Relaxed structures: F-43m GaSb(110) on I4/mmm Ba4As2O(001)

5 cells of GaSb(110) on 5 of Ba4As2O(001), with [1-12] along [1-10]; the film is strained by +4.6% and −4.5% in the plane and −0.2% along its normal. The learned potential PET-MAD placed the film on the substrate, for up to three pairs of terminations. DFT then relaxed up to 6 Å on each side of the interface, with the rest of the substrate held and the rest of the film rigid, and the same atoms of each slab alone.

The interface (30 As, 60 Ba, 55 Ga, 15 O and 55 Sb atoms), relaxed in r2SCAN+rVV10:
215
Lattice="5.1361 5.1361 0 -15.4082 10.2722 0 0 0 61.44" pbc="T T F"
Ba 0.001 0.014 6.72
Ba -5.135 5.15 6.72
Ba 0.001 5.15 6.72
Ba -10.271 10.286 6.72
Ba -5.135 10.286 6.72
As -2.571 2.566 7.453
As 2.565 2.566 7.453
As -7.707 7.702 7.453
As -2.571 7.702 7.453
As -7.707 12.838 7.453
O 0.003 0.004 9.284
O -5.133 5.14 9.284
O 0.003 5.14 9.284
O -10.269 10.276 9.284
O -5.133 10.276 9.284
Ba -0.003 2.574 9.7
Ba -7.707 5.139 9.696
Ba -2.571 5.139 9.696
Ba 2.565 5.139 9.696
Ba -10.275 7.71 9.7
Ba -5.139 7.71 9.7
Ba -0.003 7.71 9.7
Ba -12.843 10.275 9.696
Ba -7.707 10.275 9.696
Ba -10.275 12.846 9.7
As -2.568 2.568 12.19
As 2.568 2.568 12.19
As -7.704 7.704 12.19
As -2.568 7.704 12.19
As -7.704 12.84 12.19
Ba 0 0 12.868
Ba -5.136 5.136 12.868
Ba 0 5.136 12.868
Ba -10.272 10.272 12.868
Ba -5.136 10.272 12.868
Ba -2.568 2.568 15.45
Ba 2.568 2.568 15.45
Ba -7.704 7.704 15.45
Ba -2.568 7.704 15.45
Ba -7.704 12.84 15.45
As 0 0 16.128
As -5.136 5.136 16.128
As 0 5.136 16.128
As -10.272 10.272 16.128
As -5.136 10.272 16.128
O -2.568 2.568 18.47
Ba 0 2.568 18.47
O 2.568 2.568 18.47
Ba -7.704 5.136 18.47
Ba -2.568 5.136 18.47
Ba 2.568 5.136 18.47
Ba -10.272 7.704 18.47
O -7.704 7.704 18.47
Ba -5.136 7.704 18.47
O -2.568 7.704 18.47
Ba 0 7.704 18.47
Ba -12.84 10.272 18.47
Ba -7.704 10.272 18.47
Ba -10.272 12.84 18.47
O -7.704 12.84 18.47
As 0 0 20.811
As -5.136 5.136 20.811
As 0 5.136 20.811
As -10.272 10.272 20.811
As -5.136 10.272 20.811
Ba -2.568 2.568 21.489
Ba 2.568 2.568 21.489
Ba -7.704 7.704 21.489
Ba -2.568 7.704 21.489
Ba -7.704 12.84 21.489
Ba 0 0 24.071
Ba -5.136 5.136 24.071
Ba 0 5.136 24.071
Ba -10.272 10.272 24.071
Ba -5.136 10.272 24.071
As -2.568 2.568 24.75
As 2.568 2.568 24.75
As -7.704 7.704 24.75
As -2.568 7.704 24.75
As -7.704 12.84 24.75
O 0.023 5.155 26.645
O -5.197 5.117 26.801
Ba 0.05 2.6 26.979
Ba -2.54 5.094 26.95
Ba -12.78 10.211 27.044
Ba -7.653 10.523 27.049
Ba -10.389 12.887 27.017
Ba 0.119 7.66 27.119
Ba 2.546 5.216 27.223
O -15.353 10.261 27.214
Ba -5.261 7.593 27.314
Ba -2.569 10.003 27.271
Ba -10.021 7.745 27.461
O -10.179 10.288 27.509
O -5.175 10.249 27.677
As 2.487 2.643 29.331
As -2.447 2.683 29.294
As -2.377 7.243 29.427
As -7.708 12.944 29.369
As -7.434 7.013 29.906
Ba -15.211 10.335 29.959
Ba -10.465 10.819 30.129
Ba -5.476 10.537 30.325
Ba -0.133 4.472 30.62
Ba -4.712 4.878 30.574
Ga -2.444 7.483 31.77
Ga -7.016 7.325 32.349
Sb -8.562 9.451 32.725
Sb -4.587 8.386 32.843
Sb -12.715 10.399 32.82
Sb -1.264 1.338 32.884
Sb -0.066 7.518 32.852
Ga -10.923 8.567 33.401
Ga 1.547 5.576 33.511
Ga -9.916 14.841 33.674
Sb -2.887 4.907 34.759
Sb -7.039 5.748 34.765
Ga -5.224 3.777 35.114
Ga -4.191 9.676 35.09
Ga -8.399 10.716 35.053
Sb -5.986 11.723 35.095
Ga -12.566 11.835 35.068
Ga -1.373 2.8 35.176
Sb 1.133 3.617 35.167
Sb -10.137 12.768 35.177
Ga -2.74 6.128 37.116
Ga -6.845 7.159 37.08
Sb -1.385 1.105 37.212
Sb -0.4 7.298 37.202
Ga -10.962 8.243 37.201
Sb -4.45 8.212 37.247
Sb -8.558 9.245 37.227
Sb -12.693 10.305 37.219
Ga -9.957 14.442 37.249
Ga 1.341 5.271 37.272
Ga -1.218 2.612 39.362
Ga -5.327 3.64 39.362
Sb 1.165 3.646 39.361
Sb -2.943 4.673 39.361
Sb -7.052 5.7 39.361
Ga -4.299 9.803 39.362
Ga -8.408 10.83 39.362
Ga -12.517 11.857 39.362
Sb -6.025 11.864 39.361
Sb -10.134 12.891 39.361
Sb -1.403 1.078 41.518
Ga 1.35 5.181 41.518
Ga -2.759 6.208 41.518
Ga -6.867 7.235 41.518
Sb -0.375 7.241 41.518
Ga -10.976 8.262 41.518
Sb -4.484 8.268 41.518
Sb -8.593 9.296 41.518
Sb -12.702 10.323 41.518
Ga -9.949 14.425 41.518
Ga -1.218 2.612 43.674
Ga -5.327 3.64 43.674
Sb 1.165 3.646 43.674
Sb -2.943 4.673 43.674
Sb -7.052 5.7 43.674
Ga -4.299 9.803 43.674
Ga -8.408 10.83 43.674
Ga -12.517 11.857 43.674
Sb -6.025 11.864 43.674
Sb -10.134 12.891 43.674
Sb -1.403 1.078 45.831
Ga 1.35 5.181 45.831
Ga -2.759 6.208 45.831
Ga -6.867 7.235 45.831
Sb -0.375 7.241 45.831
Ga -10.976 8.262 45.831
Sb -4.484 8.268 45.831
Sb -8.593 9.296 45.831
Sb -12.702 10.323 45.831
Ga -9.949 14.425 45.831
Ga -1.218 2.612 47.987
Ga -5.327 3.64 47.987
Sb 1.165 3.646 47.987
Sb -2.943 4.673 47.987
Sb -7.052 5.7 47.987
Ga -4.299 9.803 47.987
Ga -8.408 10.83 47.987
Ga -12.517 11.857 47.987
Sb -6.025 11.864 47.987
Sb -10.134 12.891 47.987
Ga 1.343 5.193 50.128
Ga -2.766 6.22 50.128
Ga -6.875 7.247 50.128
Ga -10.983 8.274 50.128
Ga -9.956 14.438 50.128
Sb -1.405 1.099 50.163
Sb -0.378 7.262 50.163
Sb -4.487 8.29 50.163
Sb -8.595 9.317 50.163
Sb -12.704 10.344 50.163
Sb 1.153 3.637 52.27
Sb -2.955 4.664 52.27
Sb -7.064 5.691 52.27
Sb -6.037 11.854 52.27
Sb -10.146 12.882 52.27
Ga -1.236 2.588 52.393
Ga -5.344 3.616 52.393
Ga -4.317 9.779 52.393
Ga -8.426 10.806 52.393
Ga -12.535 11.833 52.393
Ga 1.46 5.639 53.928
Ga -2.649 6.666 53.928
Ga -6.757 7.693 53.928
Ga -10.866 8.72 53.928
Ga -9.839 14.884 53.928
Sb -1.322 1.266 54.717
Sb -0.295 7.429 54.717
Sb -4.404 8.456 54.717
Sb -8.512 9.483 54.717
Sb -12.621 10.511 54.717

The strained slab of F-43m GaSb(110) alone (55 Ga and 55 Sb atoms), relaxed in r2SCAN+rVV10:
110
Lattice="5.1361 5.1361 0 -15.4082 10.2722 0 0 0 35.84" pbc="T T F"
Sb -1.268 1.257 6.886
Sb -0.242 7.419 6.887
Sb -4.353 8.446 6.888
Sb -8.462 9.476 6.886
Sb -12.569 10.504 6.885
Ga 1.516 5.619 7.658
Ga -2.594 6.646 7.659
Ga -6.705 7.674 7.659
Ga -10.813 8.702 7.659
Ga -9.784 14.864 7.658
Ga -1.195 2.58 9.213
Ga -5.304 3.608 9.213
Ga -4.278 9.771 9.214
Ga -8.386 10.798 9.213
Ga -12.495 11.825 9.213
Sb 1.201 3.62 9.325
Sb -2.908 4.647 9.326
Sb -7.018 5.675 9.326
Sb -5.991 11.838 9.326
Sb -10.099 12.866 9.325
Sb -1.357 1.097 11.429
Sb -0.329 7.26 11.429
Sb -4.439 8.287 11.429
Sb -8.548 9.315 11.429
Sb -12.656 10.342 11.429
Ga 1.389 5.191 11.469
Ga -2.72 6.218 11.469
Ga -6.83 7.246 11.469
Ga -10.938 8.273 11.469
Ga -9.911 14.436 11.469
Ga -1.175 2.611 13.607
Ga -5.283 3.638 13.607
Sb 1.209 3.644 13.607
Sb -2.9 4.671 13.607
Sb -7.009 5.699 13.607
Ga -4.256 9.801 13.607
Ga -8.365 10.829 13.607
Ga -12.474 11.856 13.607
Sb -5.982 11.862 13.607
Sb -10.091 12.889 13.607
Sb -1.359 1.076 15.763
Ga 1.394 5.179 15.763
Ga -2.715 6.206 15.763
Ga -6.824 7.233 15.763
Sb -0.332 7.239 15.763
Ga -10.933 8.26 15.763
Sb -4.441 8.267 15.763
Sb -8.55 9.294 15.763
Sb -12.659 10.321 15.763
Ga -9.906 14.424 15.763
Ga -1.175 2.611 17.92
Ga -5.283 3.638 17.92
Sb 1.209 3.644 17.92
Sb -2.9 4.671 17.92
Sb -7.009 5.699 17.92
Ga -4.256 9.801 17.92
Ga -8.365 10.829 17.92
Ga -12.474 11.856 17.92
Sb -5.982 11.862 17.92
Sb -10.091 12.889 17.92
Sb -1.359 1.076 20.076
Ga 1.394 5.179 20.076
Ga -2.715 6.206 20.076
Ga -6.824 7.233 20.076
Sb -0.332 7.239 20.076
Ga -10.933 8.26 20.076
Sb -4.441 8.267 20.076
Sb -8.55 9.294 20.076
Sb -12.659 10.321 20.076
Ga -9.906 14.424 20.076
Ga -1.175 2.611 22.233
Ga -5.283 3.638 22.233
Sb 1.209 3.644 22.233
Sb -2.9 4.671 22.233
Sb -7.009 5.699 22.233
Ga -4.256 9.801 22.233
Ga -8.365 10.829 22.233
Ga -12.474 11.856 22.233
Sb -5.982 11.862 22.233
Sb -10.091 12.889 22.233
Sb -1.362 1.097 24.408
Ga 1.386 5.191 24.374
Ga -2.723 6.218 24.374
Ga -6.832 7.245 24.374
Sb -0.334 7.261 24.408
Ga -10.94 8.273 24.374
Sb -4.443 8.288 24.408
Sb -8.552 9.315 24.408
Sb -12.661 10.342 24.408
Ga -9.913 14.436 24.374
Sb 1.197 3.635 26.515
Sb -2.912 4.662 26.515
Sb -7.021 5.689 26.515
Sb -5.994 11.853 26.515
Sb -10.103 12.88 26.515
Ga -1.192 2.587 26.638
Ga -5.301 3.614 26.638
Ga -4.274 9.777 26.638
Ga -8.383 10.805 26.638
Ga -12.492 11.832 26.638
Ga 1.504 5.637 28.174
Ga -2.605 6.664 28.174
Ga -6.714 7.692 28.174
Ga -10.823 8.719 28.174
Ga -9.796 14.882 28.174
Sb -1.279 1.264 28.962
Sb -0.252 7.427 28.962
Sb -4.36 8.455 28.962
Sb -8.469 9.482 28.962
Sb -12.578 10.509 28.962
